Relaxed crystal structures

ZnS (P63mc), relaxed in PBE:
{"group": "P6_3mc", "cell": {"a": 3.848, "c": 25.158}, "sites": [["Zn", "2a", 0, 0, 0], ["Zn", "2b", "1/3", "2/3", 0.1249], ["Zn", "2b", "1/3", "2/3", 0.3751], ["Zn", "2b", "1/3", "2/3", 0.75], ["S", "2a", 0, 0, 0.0937], ["S", "2b", "1/3", "2/3", 0.2186], ["S", "2b", "1/3", "2/3", 0.4688], ["S", "2b", "1/3", "2/3", 0.8438]]}

Li2Zn3S4 (P-43m), relaxed in PBE:
{"group": "P-43m", "cell": {"a": 5.546}, "sites": [["Li", "1a", 0, 0, 0], ["Li", "1b", 0.5, 0.5, 0.5], ["Zn", "3c", 0, 0.5, 0.5], ["S", "4e", 0.2543, 0.2543, 0.2543]]}

ZnBeS2 (P41212), relaxed in PBE:
{"group": "P4_12_12", "cell": {"a": 6.25, "c": 7.33}, "sites": [["Be", "4a", 0.1757, 0.1757, 0], ["Zn", "4a", 0.8268, 0.8268, 0], ["S", "8b", 0.3318, 0.2933, 0.7675]]}
